Relaxed structures from a DFT study of gaseous BF(OH); name: fluoro(hydroxo)boron

They can include metastable forms and fragments. An ion may have rearranged or come apart. Learned potentials proposed many of the starting structures.

The neutral form of BF(OH) (1 B, 1 F, 1 H and 1 O atoms, doublet), relaxed in ωB97X-D3(BJ):
4
pbc="F F F"
B -0.26 -0.052 -0.544
F -0.954 1.003 -0.924
O 0.373 -0.066 0.646
H 0.841 -0.886 0.822

The cation of BF(OH) (1 B, 1 F, 1 H and 1 O atoms, charge +1, singlet), relaxed in ωB97X-D3(BJ):
4
pbc="F F F"
B -0.208 0.335 -0.336
F -0.882 1.08 -1.068
O 0.547 -0.373 0.35
H 0.543 -1.042 1.054

The anion of BF(OH) (1 B, 1 F, 1 H and 1 O atoms, charge -1, singlet), relaxed in ωB97X-D3(BJ):
4
pbc="F F F"
B -0.184 -0.065 -0.644
F -0.931 1.101 -0.757
O 0.304 -0.111 0.682
H 0.81 -0.925 0.719
